Relaxed structures from a DFT study of Al(Me-amd)Cl2 adsorbed on Al-terminated θ-CuAl2(001)

They can include metastable forms and reference structures, such as a clean host or a free molecule. Learned potentials proposed many of the starting structures, and made any amorphous part.

A slab (Al65C4Cl2Cu24H9N2), relaxed in rev-vdW-DF2 with the first 48 atoms held:
106
Lattice="12.0884 0 0 0 12.0884 0 0 0 25" pbc="T T F"
Al 3.979 0.957 6
Al 10.023 0.957 6
Al 0.957 2.065 6
Al 7.001 2.065 6
Al 5.088 3.979 6
Al 11.132 3.979 6
Al 2.065 5.088 6
Al 8.11 5.088 6
Al 3.979 7.001 6
Al 10.023 7.001 6
Al 0.957 8.11 6
Al 7.001 8.11 6
Al 5.088 10.023 6
Al 11.132 10.023 6
Al 2.065 11.132 6
Al 8.11 11.132 6
Cu 0 0 7.218
Cu 6.044 0 7.218
Cu 3.022 3.022 7.218
Cu 9.066 3.022 7.218
Cu 0 6.044 7.218
Cu 6.044 6.044 7.218
Cu 3.022 9.066 7.218
Cu 9.066 9.066 7.218
Al 2.065 0.957 8.435
Al 8.11 0.957 8.435
Al 5.088 2.065 8.435
Al 11.132 2.065 8.435
Al 0.957 3.979 8.435
Al 7.001 3.979 8.435
Al 3.979 5.088 8.435
Al 10.023 5.088 8.435
Al 2.065 7.001 8.435
Al 8.11 7.001 8.435
Al 5.088 8.11 8.435
Al 11.132 8.11 8.435
Al 0.957 10.023 8.435
Al 7.001 10.023 8.435
Al 3.979 11.132 8.435
Al 10.023 11.132 8.435
Cu 0 0 9.653
Cu 6.044 0 9.653
Cu 3.022 3.022 9.653
Cu 9.066 3.022 9.653
Cu 0 6.044 9.653
Cu 6.044 6.044 9.653
Cu 3.022 9.066 9.653
Cu 9.066 9.066 9.653
Al 9.973 0.927 10.738
Al 3.981 0.97 10.834
Al 0.911 2.095 10.838
Al 5.096 3.962 10.79
Al 2.078 5.081 10.818
Al 3.98 6.978 10.827
Al 9.997 6.974 10.761
Al 0.961 8.111 10.813
Al 6.998 8.123 10.815
Al 5.106 10.025 10.816
Al 11.15 9.985 10.789
Al 2.103 11.132 10.811
Al 8.109 11.142 10.785
Al 7.006 2.091 10.865
Al 11.094 3.976 10.925
Al 8.111 5.066 10.884
Cu 6.049 0.049 12.139
Cu 2.959 3.019 12.143
Cu 0.051 6.068 12.079
Cu 6.064 6.077 12.126
Cu 3.04 9.047 12.122
Cu 9.056 9.083 12.087
Cu 0.048 11.997 12.081
Cu 9.038 3.064 12.306
Al 8.209 6.977 13.041
Al 9.967 11.162 12.994
Al 2.138 0.857 13.06
Al 11.046 1.768 13.062
Al 5.134 2.197 13.07
Al 0.863 3.97 13.106
Al 4.017 5.05 13.137
Al 2.16 6.925 13.087
Al 11.107 8.106 13.088
Al 5.156 8.186 13.092
Al 0.923 9.907 13.094
Al 7.002 10.053 13.113
Al 3.998 11.117 13.133
Al 8.078 0.891 13.233
Al 10.158 5.262 13.214
Al 6.917 4.104 13.295
N 11.12 2.268 14.924
Al 9.326 3.13 14.868
C 11.855 3.608 14.919
N 10.677 4.558 15.006
Cl 7.576 4.497 15.631
H 0.488 0.909 15.713
Cl 8.143 1.318 15.686
H 10.885 0.363 15.765
H 11.584 6.331 15.784
C 11.538 1.237 15.892
H 9.813 6.223 15.946
H 1.562 3.009 15.962
H 1.231 4.742 16.037
C 10.746 5.644 16
C 0.756 3.751 16.066
H 11.445 1.579 16.934
H 10.852 5.266 17.028
H 0.298 3.622 17.062

A slab (Al65C4Cl2Cu24H9N2), relaxed in rev-vdW-DF2 with the first 48 atoms held:
106
Lattice="12.0884 0 0 0 12.0884 0 0 0 25" pbc="T T F"
Al 3.979 0.957 6
Al 10.023 0.957 6
Al 0.957 2.065 6
Al 7.001 2.065 6
Al 5.088 3.979 6
Al 11.132 3.979 6
Al 2.065 5.088 6
Al 8.11 5.088 6
Al 3.979 7.001 6
Al 10.023 7.001 6
Al 0.957 8.11 6
Al 7.001 8.11 6
Al 5.088 10.023 6
Al 11.132 10.023 6
Al 2.065 11.132 6
Al 8.11 11.132 6
Cu 0 0 7.218
Cu 6.044 0 7.218
Cu 3.022 3.022 7.218
Cu 9.066 3.022 7.218
Cu 0 6.044 7.218
Cu 6.044 6.044 7.218
Cu 3.022 9.066 7.218
Cu 9.066 9.066 7.218
Al 2.065 0.957 8.435
Al 8.11 0.957 8.435
Al 5.088 2.065 8.435
Al 11.132 2.065 8.435
Al 0.957 3.979 8.435
Al 7.001 3.979 8.435
Al 3.979 5.088 8.435
Al 10.023 5.088 8.435
Al 2.065 7.001 8.435
Al 8.11 7.001 8.435
Al 5.088 8.11 8.435
Al 11.132 8.11 8.435
Al 0.957 10.023 8.435
Al 7.001 10.023 8.435
Al 3.979 11.132 8.435
Al 10.023 11.132 8.435
Cu 0 0 9.653
Cu 6.044 0 9.653
Cu 3.022 3.022 9.653
Cu 9.066 3.022 9.653
Cu 0 6.044 9.653
Cu 6.044 6.044 9.653
Cu 3.022 9.066 9.653
Cu 9.066 9.066 9.653
Al 3.974 0.943 10.812
Al 10.025 0.951 10.824
Al 0.933 2.117 10.818
Al 7.002 2.076 10.815
Al 5.108 3.962 10.799
Al 2.079 5.099 10.769
Al 8.14 5.097 10.8
Al 3.977 6.991 10.816
Al 10.024 6.98 10.809
Al 0.925 8.126 10.811
Al 5.109 10.001 10.804
Al 11.138 10.021 10.802
Al 2.071 11.137 10.817
Al 8.136 11.135 10.815
Al 11.128 3.999 10.884
Al 7.012 8.101 10.855
Cu 0.006 0.037 12.132
Cu 6.064 0 12.109
Cu 3.012 3.024 12.129
Cu 9.085 3.024 12.117
Cu 6.073 6.061 12.131
Cu 9.063 9.04 12.132
Cu 3.01 9.072 12.12
Cu 12.075 6.02 12.15
Al 2.176 0.85 13.024
Al 11.264 2.187 13.028
Al 8.177 0.894 13.076
Al 5.129 2.084 13.099
Al 6.972 3.948 13.069
Al 4.011 5.123 13.076
Al 8.281 6.84 13.072
Al 2.116 7.008 13.068
Al 11.13 8.104 13.138
Al 5.113 8.157 13.109
Al 0.874 9.979 13.076
Al 6.977 10.002 13.106
Al 4.024 11.108 13.134
Al 10.033 11.117 13.123
Al 1.324 4.339 13.337
Al 10.105 4.968 13.374
C 11.579 3.02 14.946
N 0.803 3.831 15.163
N 10.558 4.156 15.173
H 8.779 2.972 15.341
H 2.245 2.244 15.357
H 0.133 1.124 15.76
H 10.477 1.36 15.791
C 11.438 1.874 15.944
C 1.904 3.148 15.891
H 2.757 3.841 15.943
C 9.31 3.775 15.88
H 8.65 4.655 15.911
Cl 12.045 7.245 15.93
Al 11.871 5.12 16.172
H 1.614 2.876 16.915
H 9.504 3.452 16.913
H 11.497 2.192 16.998
Cl 11.874 4.673 18.255

A slab (Al65C4Cl2Cu24H9N2), relaxed in rev-vdW-DF2 with the first 48 atoms held:
106
Lattice="12.0884 0 0 0 12.0884 0 0 0 25" pbc="T T F"
Al 3.979 0.957 6
Al 10.023 0.957 6
Al 0.957 2.065 6
Al 7.001 2.065 6
Al 5.088 3.979 6
Al 11.132 3.979 6
Al 2.065 5.088 6
Al 8.11 5.088 6
Al 3.979 7.001 6
Al 10.023 7.001 6
Al 0.957 8.11 6
Al 7.001 8.11 6
Al 5.088 10.023 6
Al 11.132 10.023 6
Al 2.065 11.132 6
Al 8.11 11.132 6
Cu 0 0 7.218
Cu 6.044 0 7.218
Cu 3.022 3.022 7.218
Cu 9.066 3.022 7.218
Cu 0 6.044 7.218
Cu 6.044 6.044 7.218
Cu 3.022 9.066 7.218
Cu 9.066 9.066 7.218
Al 2.065 0.957 8.435
Al 8.11 0.957 8.435
Al 5.088 2.065 8.435
Al 11.132 2.065 8.435
Al 0.957 3.979 8.435
Al 7.001 3.979 8.435
Al 3.979 5.088 8.435
Al 10.023 5.088 8.435
Al 2.065 7.001 8.435
Al 8.11 7.001 8.435
Al 5.088 8.11 8.435
Al 11.132 8.11 8.435
Al 0.957 10.023 8.435
Al 7.001 10.023 8.435
Al 3.979 11.132 8.435
Al 10.023 11.132 8.435
Cu 0 0 9.653
Cu 6.044 0 9.653
Cu 3.022 3.022 9.653
Cu 9.066 3.022 9.653
Cu 0 6.044 9.653
Cu 6.044 6.044 9.653
Cu 3.022 9.066 9.653
Cu 9.066 9.066 9.653
Al 3.949 0.934 10.749
Al 0.962 2.097 10.832
Al 6.965 2.08 10.824
Al 11.136 3.981 10.769
Al 8.103 5.069 10.844
Al 3.934 6.951 10.779
Al 10.018 6.97 10.83
Al 0.96 8.1 10.826
Al 6.99 8.12 10.801
Al 5.092 10.009 10.813
Al 11.159 10.016 10.809
Al 2.06 11.146 10.789
Al 8.128 11.149 10.81
Al 10.028 0.987 10.871
Al 5.071 3.959 10.873
Al 2.03 5.029 10.908
Cu 12.081 0.076 12.14
Cu 3.024 2.996 12.126
Cu 6.041 6.032 12.087
Cu 3 9.048 12.118
Cu 9.085 9.046 12.113
Cu 6.03 12.069 12.124
Cu 9.025 3.014 12.178
Cu 0.014 6.012 12.163
Al 11.353 2.41 13.034
Al 5.122 8.143 13.047
Al 3.836 11.171 13.012
Al 8.15 0.857 13.09
Al 6.827 3.843 13.092
Al 9.998 5.105 13.129
Al 2.137 6.937 13.076
Al 8.129 6.955 13.092
Al 11.204 8.168 13.088
Al 6.996 9.972 13.103
Al 0.94 10.074 13.128
Al 10.025 11.123 13.118
Al 4.026 5.107 13.222
Al 1.957 0.981 13.315
Al 4.739 1.697 13.271
Al 1.293 4.231 13.618
C 5.741 3.586 14.958
N 4.696 4.659 15
N 4.858 2.335 15.079
H 5.851 6.406 15.448
Al 3.198 3.411 15.489
Cl 1.808 1.321 15.584
H 6.253 0.872 15.813
C 4.973 5.849 15.822
H 4.098 6.515 15.769
H 4.526 0.49 16.022
H 7.494 2.853 15.998
H 7.367 4.614 15.957
C 5.267 1.301 16.06
C 6.782 3.688 16.065
H 5.126 5.59 16.878
H 5.285 1.693 17.086
H 6.333 3.682 17.072
Cl 3.01 3.74 17.617

A slab (Al65C4Cl2Cu24H9N2), relaxed in rev-vdW-DF2 with the first 48 atoms held:
106
Lattice="12.0884 0 0 0 12.0884 0 0 0 25" pbc="T T F"
Al 3.979 0.957 6
Al 10.023 0.957 6
Al 0.957 2.065 6
Al 7.001 2.065 6
Al 5.088 3.979 6
Al 11.132 3.979 6
Al 2.065 5.088 6
Al 8.11 5.088 6
Al 3.979 7.001 6
Al 10.023 7.001 6
Al 0.957 8.11 6
Al 7.001 8.11 6
Al 5.088 10.023 6
Al 11.132 10.023 6
Al 2.065 11.132 6
Al 8.11 11.132 6
Cu 0 0 7.218
Cu 6.044 0 7.218
Cu 3.022 3.022 7.218
Cu 9.066 3.022 7.218
Cu 0 6.044 7.218
Cu 6.044 6.044 7.218
Cu 3.022 9.066 7.218
Cu 9.066 9.066 7.218
Al 2.065 0.957 8.435
Al 8.11 0.957 8.435
Al 5.088 2.065 8.435
Al 11.132 2.065 8.435
Al 0.957 3.979 8.435
Al 7.001 3.979 8.435
Al 3.979 5.088 8.435
Al 10.023 5.088 8.435
Al 2.065 7.001 8.435
Al 8.11 7.001 8.435
Al 5.088 8.11 8.435
Al 11.132 8.11 8.435
Al 0.957 10.023 8.435
Al 7.001 10.023 8.435
Al 3.979 11.132 8.435
Al 10.023 11.132 8.435
Cu 0 0 9.653
Cu 6.044 0 9.653
Cu 3.022 3.022 9.653
Cu 9.066 3.022 9.653
Cu 0 6.044 9.653
Cu 6.044 6.044 9.653
Cu 3.022 9.066 9.653
Cu 9.066 9.066 9.653
Al 3.968 0.955 10.816
Al 10.01 0.952 10.812
Al 0.94 2.085 10.799
Al 6.979 2.087 10.804
Al 11.143 3.98 10.815
Al 2.075 5.118 10.8
Al 8.113 5.114 10.815
Al 3.958 7.002 10.809
Al 10.018 7.003 10.824
Al 6.999 8.116 10.802
Al 5.104 9.991 10.811
Al 11.183 9.999 10.818
Al 2.077 11.145 10.769
Al 8.115 11.137 10.817
Al 5.079 3.99 10.855
Al 0.977 8.106 10.885
Cu 9.067 3.042 12.108
Cu 3.04 3.05 12.131
Cu 6.018 6.041 12.132
Cu 0.003 6.063 12.118
Cu 9.103 9.073 12.132
Cu 0.002 12.079 12.129
Cu 6.05 12.076 12.12
Cu 2.998 9.054 12.15
Al 11.252 8.24 13.029
Al 9.917 11.242 13.025
Al 2.102 0.99 13.076
Al 8.086 1.002 13.134
Al 5.136 2.09 13.108
Al 11.15 2.107 13.098
Al 0.926 3.949 13.069
Al 6.98 3.955 13.106
Al 9.961 5.155 13.076
Al 3.819 5.259 13.071
Al 8.096 7.011 13.123
Al 5.081 8.108 13.139
Al 6.957 9.941 13.076
Al 3.986 11.182 13.069
Al 1.316 10.391 13.337
Al 1.948 7.084 13.374
C 0 8.556 14.947
N 1.137 7.537 15.173
N 0.81 9.87 15.165
H 12.05 5.753 15.342
H 11.309 11.308 15.356
H 10.432 7.452 15.794
H 10.193 9.196 15.766
H 1.643 5.634 15.919
C 0.759 6.289 15.882
C 10.945 8.413 15.948
Cl 4.225 9.031 15.927
C 0.125 10.97 15.891
H 0.815 11.825 15.942
Al 2.1 8.851 16.171
H 0.431 6.485 16.913
H 11.94 10.68 16.914
H 11.265 8.471 17.001
Cl 1.657 8.85 18.256

A slab (Al65C4Cl2Cu24H9N2), relaxed in rev-vdW-DF2 with the first 48 atoms held:
106
Lattice="12.0884 0 0 0 12.0884 0 0 0 25" pbc="T T F"
Al 3.979 0.957 6
Al 10.023 0.957 6
Al 0.957 2.065 6
Al 7.001 2.065 6
Al 5.088 3.979 6
Al 11.132 3.979 6
Al 2.065 5.088 6
Al 8.11 5.088 6
Al 3.979 7.001 6
Al 10.023 7.001 6
Al 0.957 8.11 6
Al 7.001 8.11 6
Al 5.088 10.023 6
Al 11.132 10.023 6
Al 2.065 11.132 6
Al 8.11 11.132 6
Cu 0 0 7.218
Cu 6.044 0 7.218
Cu 3.022 3.022 7.218
Cu 9.066 3.022 7.218
Cu 0 6.044 7.218
Cu 6.044 6.044 7.218
Cu 3.022 9.066 7.218
Cu 9.066 9.066 7.218
Al 2.065 0.957 8.435
Al 8.11 0.957 8.435
Al 5.088 2.065 8.435
Al 11.132 2.065 8.435
Al 0.957 3.979 8.435
Al 7.001 3.979 8.435
Al 3.979 5.088 8.435
Al 10.023 5.088 8.435
Al 2.065 7.001 8.435
Al 8.11 7.001 8.435
Al 5.088 8.11 8.435
Al 11.132 8.11 8.435
Al 0.957 10.023 8.435
Al 7.001 10.023 8.435
Al 3.979 11.132 8.435
Al 10.023 11.132 8.435
Cu 0 0 9.653
Cu 6.044 0 9.653
Cu 3.022 3.022 9.653
Cu 9.066 3.022 9.653
Cu 0 6.044 9.653
Cu 6.044 6.044 9.653
Cu 3.022 9.066 9.653
Cu 9.066 9.066 9.653
Al 3.98 0.945 10.815
Al 10 0.906 10.817
Al 0.952 2.079 10.812
Al 7.004 2.071 10.824
Al 5.114 3.975 10.815
Al 11.138 3.973 10.817
Al 2.087 5.11 10.804
Al 8.116 5.09 10.802
Al 9.991 6.984 10.811
Al 0.955 8.12 10.816
Al 7.003 8.13 10.809
Al 5.119 10.013 10.8
Al 11.145 10.011 10.769
Al 2.086 11.148 10.799
Al 3.99 7.01 10.855
Al 8.106 11.112 10.884
Cu 3.042 3.021 12.108
Cu 9.073 2.986 12.132
Cu 12.077 6.038 12.12
Cu 6.042 6.071 12.133
Cu 3.051 9.049 12.131
Cu 6.064 12.087 12.118
Cu 12.079 12.086 12.129
Cu 9.054 9.091 12.15
Al 8.244 0.835 13.028
Al 11.242 2.171 13.025
Al 2.108 0.937 13.098
Al 5.155 2.129 13.076
Al 1.002 4.002 13.133
Al 7.012 3.993 13.124
Al 3.956 5.108 13.106
Al 9.941 5.132 13.076
Al 2.091 6.952 13.108
Al 8.108 7.008 13.14
Al 11.182 8.101 13.068
Al 5.26 8.271 13.071
Al 0.99 9.986 13.076
Al 3.951 11.162 13.069
Al 10.393 10.769 13.337
Al 7.084 10.143 13.375
C 8.562 0 14.947
N 7.539 10.956 15.173
N 9.872 11.274 15.165
H 5.76 0.052 15.342
H 11.318 0.768 15.357
H 7.465 1.663 15.792
H 9.211 1.893 15.764
C 8.424 1.145 15.946
Cl 9.01 7.86 15.925
H 5.633 10.46 15.919
C 6.292 11.34 15.882
H 11.827 11.259 15.944
C 10.975 11.954 15.892
Al 8.848 9.987 16.171
H 10.686 0.139 16.915
H 6.489 11.667 16.913
H 8.481 0.826 17
Cl 8.852 10.429 18.255
